Relaxed structures: Ag2ZnGeTe4

One point defect at a time was put into Ag2ZnGeTe4: Zn vacancy; Zn-on-Ge antisite. The perfect cell has 32 atoms. Its lattice was held, and the atoms relaxed.

A neutral Zn vacancy in Ag2ZnGeTe4 (I-42m), 32-atom cell, relaxed in r2SCAN:
{"group": "I-4m2", "cell": {"a": 8.696, "c": 25.916}, "sites": [["Ag", "16j", 0.2384, 0.252, 0.878], ["Ge", "4e", 0, 0, 0.2501], ["Ge", "4f", 0, 0.5, 0.5041], ["Te", "8i", 0, 0.2406, 0.9468], ["Te", "8i", 0, 0.2459, 0.1897], ["Te", "8i", 0, 0.2471, 0.6896], ["Te", "8i", 0, 0.2561, 0.4407], ["Zn", "2b", 0, 0, 0.5], ["Zn", "2c", 0, 0.5, 0.25], ["Zn", "2d", 0, 0.5, 0.75]]}

A neutral Zn vacancy in Ag2ZnGeTe4 (I-42m), 32-atom cell, relaxed in PBEsol:
{"group": "I-4m2", "cell": {"a": 8.663, "c": 25.347}, "sites": [["Ag", "16j", 0.2378, 0.2503, 0.8782], ["Ge", "4e", 0, 0, 0.251], ["Ge", "4f", 0, 0.5, 0.504], ["Te", "8i", 0, 0.2354, 0.9473], ["Te", "8i", 0, 0.247, 0.1887], ["Te", "8i", 0, 0.2502, 0.6876], ["Te", "8i", 0, 0.2548, 0.4395], ["Zn", "2b", 0, 0, 0.5], ["Zn", "2c", 0, 0.5, 0.25], ["Zn", "2d", 0, 0.5, 0.75]]}

A neutral Zn-on-Ge antisite in Ag2ZnGeTe4 (I-42m), 32-atom cell, relaxed in r2SCAN:
{"group": "I-4m2", "cell": {"a": 8.696, "c": 25.916}, "sites": [["Ag", "16j", 0.2439, 0.2523, 0.1239], ["Ge", "2a", 0, 0, 0], ["Ge", "2c", 0, 0.5, 0.25], ["Ge", "2d", 0, 0.5, 0.75], ["Te", "8i", 0, 0.2462, 0.4408], ["Te", "8i", 0, 0.2481, 0.9411], ["Te", "8i", 0, 0.2493, 0.1925], ["Te", "8i", 0, 0.257, 0.6882], ["Zn", "2b", 0, 0, 0.5], ["Zn", "4e", 0, 0, 0.2541], ["Zn", "4f", 0, 0.5, 0.0053]]}

A neutral Zn-on-Ge antisite in Ag2ZnGeTe4 (I-42m), 32-atom cell, relaxed in PBEsol:
{"group": "I-4m2", "cell": {"a": 8.663, "c": 25.347}, "sites": [["Ag", "16j", 0.2446, 0.2521, 0.1241], ["Ge", "2a", 0, 0, 0], ["Ge", "2c", 0, 0.5, 0.25], ["Ge", "2d", 0, 0.5, 0.75], ["Te", "8i", 0, 0.2464, 0.4402], ["Te", "8i", 0, 0.2475, 0.1911], ["Te", "8i", 0, 0.2502, 0.94], ["Te", "8i", 0, 0.2546, 0.687], ["Zn", "2b", 0, 0, 0.5], ["Zn", "4e", 0, 0, 0.2538], ["Zn", "4f", 0, 0.5, 0.0048]]}
